Relaxed structures from a DFT study of AlH(CH3)I adsorbed on Al-terminated Al3Ti(110)

They can include metastable forms and reference structures, such as a clean host or a free molecule. Learned potentials proposed many of the starting structures, and made any amorphous part.

A slab (Al67CH4ITi18), relaxed in rev-vdW-DF2 with the first 48 atoms held:
91
Lattice="10.842 0 0 -2.7105 12.9145 0 0 0 25" pbc="T T F"
Al 1.355 2.152 6
Al 4.066 2.152 6
Al 6.776 2.152 6
Al 9.487 2.152 6
Al -1.355 6.457 6
Al 1.355 6.457 6
Al 4.066 6.457 6
Al 6.776 6.457 6
Al -1.355 10.762 6
Al 1.355 10.762 6
Al 4.066 10.762 6
Al 6.776 10.762 6
Al 0 0 7.355
Ti 2.711 0 7.355
Al 5.421 0 7.355
Ti 8.132 0 7.355
Ti 0 4.305 7.355
Al 2.71 4.305 7.355
Ti 5.421 4.305 7.355
Al 8.132 4.305 7.355
Al 0 8.61 7.355
Ti 2.711 8.61 7.355
Al 5.421 8.61 7.355
Ti 8.131 8.61 7.355
Al 1.355 2.152 8.71
Al 4.066 2.152 8.71
Al 6.776 2.152 8.71
Al 9.487 2.152 8.71
Al -1.355 6.457 8.71
Al 1.355 6.457 8.71
Al 4.066 6.457 8.71
Al 6.776 6.457 8.71
Al -1.355 10.762 8.71
Al 1.355 10.762 8.71
Al 4.066 10.762 8.71
Al 6.776 10.762 8.71
Ti 0 0 10.066
Al 2.711 0 10.066
Ti 5.421 0 10.066
Al 8.132 0 10.066
Al 0 4.305 10.066
Ti 2.71 4.305 10.066
Al 5.421 4.305 10.066
Ti 8.132 4.305 10.066
Ti 0 8.61 10.066
Al 2.711 8.61 10.066
Ti 5.421 8.61 10.066
Al 8.131 8.61 10.066
Al 4.069 2.15 11.412
Al 1.359 2.151 11.412
Al 6.779 2.156 11.409
Al 9.491 2.154 11.412
Al 1.354 6.464 11.371
Al 4.064 6.454 11.414
Al 6.774 6.456 11.394
Al 9.483 6.467 11.409
Al -1.363 10.751 11.438
Al 1.353 10.764 11.387
Al 4.061 10.765 11.402
Al 6.77 10.76 11.371
Ti 8.131 0.004 12.778
Ti 0.006 4.318 12.771
Ti 5.42 4.304 12.783
Ti 2.703 8.612 12.771
Ti 8.104 8.604 12.771
Ti 0.008 12.901 12.79
Al -0.011 8.621 12.927
Al 5.394 8.604 12.926
Al 5.426 0.014 12.96
Al 2.715 4.287 12.971
Al 8.134 4.327 12.993
Al -2.706 12.9 13.011
Al 1.378 6.458 14.019
Al 6.741 6.47 14.021
Al 1.386 10.765 14.029
Al 6.738 10.765 13.978
Al 4.063 2.146 14.069
Al 1.351 2.154 14.069
Al 6.782 2.154 14.064
Al 9.495 2.167 14.066
Al -1.353 6.472 14.136
Al 4.063 6.461 14.07
Al 4.063 10.758 14.052
Al -1.321 10.775 14.202
Al 8.276 8.799 15.53
H -1.41 10.184 15.83
I -0.801 6.921 16.812
H 6.252 9.716 16.895
C 7.023 8.944 17.055
H 6.501 7.986 17.211
H 7.564 9.188 17.982

A slab (Al67CH4ITi18), relaxed in rev-vdW-DF2 with the first 48 atoms held:
91
Lattice="10.842 0 0 -2.7105 12.9145 0 0 0 25" pbc="T T F"
Al 1.355 2.152 6
Al 4.066 2.152 6
Al 6.776 2.152 6
Al 9.487 2.152 6
Al -1.355 6.457 6
Al 1.355 6.457 6
Al 4.066 6.457 6
Al 6.776 6.457 6
Al -1.355 10.762 6
Al 1.355 10.762 6
Al 4.066 10.762 6
Al 6.776 10.762 6
Al 0 0 7.355
Ti 2.711 0 7.355
Al 5.421 0 7.355
Ti 8.132 0 7.355
Ti 0 4.305 7.355
Al 2.71 4.305 7.355
Ti 5.421 4.305 7.355
Al 8.132 4.305 7.355
Al 0 8.61 7.355
Ti 2.711 8.61 7.355
Al 5.421 8.61 7.355
Ti 8.131 8.61 7.355
Al 1.355 2.152 8.71
Al 4.066 2.152 8.71
Al 6.776 2.152 8.71
Al 9.487 2.152 8.71
Al -1.355 6.457 8.71
Al 1.355 6.457 8.71
Al 4.066 6.457 8.71
Al 6.776 6.457 8.71
Al -1.355 10.762 8.71
Al 1.355 10.762 8.71
Al 4.066 10.762 8.71
Al 6.776 10.762 8.71
Ti 0 0 10.066
Al 2.711 0 10.066
Ti 5.421 0 10.066
Al 8.132 0 10.066
Al 0 4.305 10.066
Ti 2.71 4.305 10.066
Al 5.421 4.305 10.066
Ti 8.132 4.305 10.066
Ti 0 8.61 10.066
Al 2.711 8.61 10.066
Ti 5.421 8.61 10.066
Al 8.131 8.61 10.066
Al 1.353 2.149 11.409
Al 4.062 2.155 11.412
Al 6.773 2.153 11.412
Al 9.483 2.151 11.412
Al -1.35 6.459 11.371
Al 1.359 6.454 11.402
Al 4.068 6.456 11.387
Al 6.784 6.468 11.438
Al -1.354 10.763 11.394
Al 1.357 10.765 11.414
Al 4.067 10.756 11.371
Al 6.78 10.752 11.409
Ti 2.711 0.001 12.782
Ti 0 4.301 12.778
Ti 5.412 4.319 12.789
Ti 2.718 8.607 12.771
Ti 8.158 8.616 12.771
Ti 5.414 12.901 12.771
Al 0.027 8.616 12.925
Al 5.431 8.598 12.926
Al 5.417 0.018 12.971
Al 2.705 4.291 12.96
Al 8.126 4.319 13.011
Al 8.128 12.892 12.992
Al -1.318 6.455 13.979
Al 4.035 6.454 14.029
Al -1.32 10.749 14.021
Al 4.043 10.761 14.02
Al 9.478 2.137 14.066
Al 1.349 2.151 14.064
Al 4.068 2.158 14.069
Al 6.78 2.151 14.068
Al 1.358 6.461 14.052
Al 6.774 10.748 14.135
Al 1.358 10.758 14.07
Al 6.742 6.444 14.203
Al 7.984 8.424 15.529
H 6.829 7.036 15.831
I 6.201 10.295 16.807
H -0.8 7.567 16.881
C -1.61 8.293 17.059
H -1.139 9.272 17.247
H 8.698 7.995 17.974

A slab (Al67CH4ITi18), relaxed in rev-vdW-DF2 with the first 48 atoms held:
91
Lattice="10.842 0 0 -2.7105 12.9145 0 0 0 25" pbc="T T F"
Al 1.355 2.152 6
Al 4.066 2.152 6
Al 6.776 2.152 6
Al 9.487 2.152 6
Al -1.355 6.457 6
Al 1.355 6.457 6
Al 4.066 6.457 6
Al 6.776 6.457 6
Al -1.355 10.762 6
Al 1.355 10.762 6
Al 4.066 10.762 6
Al 6.776 10.762 6
Al 0 0 7.355
Ti 2.711 0 7.355
Al 5.421 0 7.355
Ti 8.132 0 7.355
Ti 0 4.305 7.355
Al 2.71 4.305 7.355
Ti 5.421 4.305 7.355
Al 8.132 4.305 7.355
Al 0 8.61 7.355
Ti 2.711 8.61 7.355
Al 5.421 8.61 7.355
Ti 8.131 8.61 7.355
Al 1.355 2.152 8.71
Al 4.066 2.152 8.71
Al 6.776 2.152 8.71
Al 9.487 2.152 8.71
Al -1.355 6.457 8.71
Al 1.355 6.457 8.71
Al 4.066 6.457 8.71
Al 6.776 6.457 8.71
Al -1.355 10.762 8.71
Al 1.355 10.762 8.71
Al 4.066 10.762 8.71
Al 6.776 10.762 8.71
Ti 0 0 10.066
Al 2.711 0 10.066
Ti 5.421 0 10.066
Al 8.132 0 10.066
Al 0 4.305 10.066
Ti 2.71 4.305 10.066
Al 5.421 4.305 10.066
Ti 8.132 4.305 10.066
Ti 0 8.61 10.066
Al 2.711 8.61 10.066
Ti 5.421 8.61 10.066
Al 8.131 8.61 10.066
Al 1.351 2.15 11.384
Al 4.066 2.164 11.421
Al 6.777 2.16 11.4
Al 9.489 2.154 11.373
Al -1.356 6.458 11.411
Al 1.358 6.457 11.405
Al 4.068 6.457 11.382
Al 6.775 6.459 11.403
Al -1.352 10.757 11.41
Al 1.354 10.764 11.409
Al 4.066 10.763 11.41
Al 6.775 10.758 11.409
Ti 2.7 0 12.771
Ti 8.139 0.004 12.762
Ti 0.004 4.302 12.771
Ti 5.424 4.301 12.792
Ti 2.711 8.61 12.787
Ti 8.134 8.603 12.789
Al 2.707 4.267 12.949
Al 8.144 4.288 12.926
Al 5.428 0.039 13.004
Al 0.001 8.611 12.973
Al 5.426 8.609 12.981
Al 8.128 12.886 12.952
Al 1.315 2.136 14.023
Al 9.505 2.149 14.013
Al 6.794 6.435 14.037
Al 4.054 6.457 14.003
Al 6.814 2.165 14.122
Al -1.352 6.448 14.068
Al 1.352 6.452 14.055
Al -1.351 10.767 14.065
Al 1.357 10.771 14.061
Al 4.07 10.776 14.064
Al 6.769 10.768 14.067
Al 3.996 2.088 14.163
Al 5.11 4.056 15.555
H 4.066 2.58 15.802
I 7.138 2.534 16.847
H 3.588 5.678 16.919
C 4.528 5.134 17.11
H 5.299 5.877 17.37
H 4.37 4.485 17.986

A slab (Al67CH4ITi18), relaxed in rev-vdW-DF2 with the first 48 atoms held:
91
Lattice="10.842 0 0 -2.7105 12.9145 0 0 0 25" pbc="T T F"
Al 1.355 2.152 6
Al 4.066 2.152 6
Al 6.776 2.152 6
Al 9.487 2.152 6
Al -1.355 6.457 6
Al 1.355 6.457 6
Al 4.066 6.457 6
Al 6.776 6.457 6
Al -1.355 10.762 6
Al 1.355 10.762 6
Al 4.066 10.762 6
Al 6.776 10.762 6
Al 0 0 7.355
Ti 2.711 0 7.355
Al 5.421 0 7.355
Ti 8.132 0 7.355
Ti 0 4.305 7.355
Al 2.71 4.305 7.355
Ti 5.421 4.305 7.355
Al 8.132 4.305 7.355
Al 0 8.61 7.355
Ti 2.711 8.61 7.355
Al 5.421 8.61 7.355
Ti 8.131 8.61 7.355
Al 1.355 2.152 8.71
Al 4.066 2.152 8.71
Al 6.776 2.152 8.71
Al 9.487 2.152 8.71
Al -1.355 6.457 8.71
Al 1.355 6.457 8.71
Al 4.066 6.457 8.71
Al 6.776 6.457 8.71
Al -1.355 10.762 8.71
Al 1.355 10.762 8.71
Al 4.066 10.762 8.71
Al 6.776 10.762 8.71
Ti 0 0 10.066
Al 2.711 0 10.066
Ti 5.421 0 10.066
Al 8.132 0 10.066
Al 0 4.305 10.066
Ti 2.71 4.305 10.066
Al 5.421 4.305 10.066
Ti 8.132 4.305 10.066
Ti 0 8.61 10.066
Al 2.711 8.61 10.066
Ti 5.421 8.61 10.066
Al 8.131 8.61 10.066
Al 6.775 2.148 11.409
Al 9.49 2.148 11.409
Al 1.354 2.154 11.409
Al 4.066 2.153 11.41
Al 1.355 6.469 11.421
Al 4.066 6.465 11.4
Al 6.778 6.458 11.373
Al 9.483 6.455 11.384
Al -1.353 10.761 11.405
Al 1.357 10.762 11.382
Al 4.065 10.764 11.403
Al 6.775 10.763 11.411
Ti 2.71 0 12.787
Ti -0.011 4.305 12.77
Ti 5.428 4.309 12.762
Ti 2.713 8.605 12.792
Ti 8.135 8.606 12.771
Ti 5.423 12.908 12.79
Al -0.004 8.571 12.949
Al 5.433 8.593 12.926
Al 0 0.002 12.973
Al 5.426 -0.001 12.98
Al 2.717 4.344 13.005
Al 8.128 4.276 12.952
Al 9.445 6.441 14.022
Al 6.793 6.453 14.013
Al 4.082 10.739 14.038
Al 1.343 10.762 14.003
Al 1.357 2.161 14.061
Al 4.069 2.166 14.064
Al 6.769 2.159 14.067
Al 9.491 2.157 14.065
Al 4.103 6.471 14.123
Al -1.359 10.757 14.055
Al 6.779 10.752 14.068
Al 1.285 6.39 14.161
Al 2.389 8.361 15.556
H 1.354 6.878 15.801
I 4.423 6.855 16.848
H 0.817 9.939 16.907
C 1.776 9.431 17.105
H 2.519 10.204 17.36
H 1.639 8.784 17.985

A slab (Al67CH4ITi18), relaxed in rev-vdW-DF2 with the first 48 atoms held:
91
Lattice="10.842 0 0 -2.7105 12.9145 0 0 0 25" pbc="T T F"
Al 1.355 2.152 6
Al 4.066 2.152 6
Al 6.776 2.152 6
Al 9.487 2.152 6
Al -1.355 6.457 6
Al 1.355 6.457 6
Al 4.066 6.457 6
Al 6.776 6.457 6
Al -1.355 10.762 6
Al 1.355 10.762 6
Al 4.066 10.762 6
Al 6.776 10.762 6
Al 0 0 7.355
Ti 2.711 0 7.355
Al 5.421 0 7.355
Ti 8.132 0 7.355
Ti 0 4.305 7.355
Al 2.71 4.305 7.355
Ti 5.421 4.305 7.355
Al 8.132 4.305 7.355
Al 0 8.61 7.355
Ti 2.711 8.61 7.355
Al 5.421 8.61 7.355
Ti 8.131 8.61 7.355
Al 1.355 2.152 8.71
Al 4.066 2.152 8.71
Al 6.776 2.152 8.71
Al 9.487 2.152 8.71
Al -1.355 6.457 8.71
Al 1.355 6.457 8.71
Al 4.066 6.457 8.71
Al 6.776 6.457 8.71
Al -1.355 10.762 8.71
Al 1.355 10.762 8.71
Al 4.066 10.762 8.71
Al 6.776 10.762 8.71
Ti 0 0 10.066
Al 2.711 0 10.066
Ti 5.421 0 10.066
Al 8.132 0 10.066
Al 0 4.305 10.066
Ti 2.71 4.305 10.066
Al 5.421 4.305 10.066
Ti 8.132 4.305 10.066
Ti 0 8.61 10.066
Al 2.711 8.61 10.066
Ti 5.421 8.61 10.066
Al 8.131 8.61 10.066
Al 1.35 2.147 11.403
Al 4.067 2.156 11.399
Al 6.779 2.153 11.397
Al 9.488 2.153 11.404
Al 4.065 6.443 11.409
Al -1.347 6.46 11.408
Al 1.36 6.45 11.419
Al 6.777 6.458 11.418
Al -1.346 10.759 11.417
Al 1.358 10.769 11.395
Al 4.063 10.765 11.392
Al 6.781 10.763 11.411
Ti 5.444 4.281 12.744
Ti 2.706 0.031 12.785
Ti 8.14 0.019 12.766
Ti -0.012 4.293 12.751
Ti 8.135 8.615 12.795
Al 5.41 0.068 12.925
Al 2.7 4.276 12.861
Al -0.009 8.625 12.944
Ti 2.718 8.602 12.937
Al 5.465 8.633 12.899
Al 0.004 0.028 12.969
Al 8.141 4.295 12.952
Al 1.322 10.855 14.027
Al 4.103 10.95 14.012
Al 1.351 2.184 14.067
Al 4.07 2.185 14.064
Al 6.787 2.167 14.055
Al 9.496 2.171 14.061
Al 4.164 6.189 14.119
Al 1.321 6.359 14.131
Al 6.81 6.444 14.073
Al 9.486 6.447 14.054
Al -1.359 10.781 14.073
Al 6.793 10.789 14.066
H 2.182 8.352 14.69
Al 3.888 8.595 15.301
I 2.522 5.842 16.583
C 4.43 8.99 17.151
H 5.03 9.909 17.22
H 5.011 8.155 17.571
H 3.526 9.116 17.767
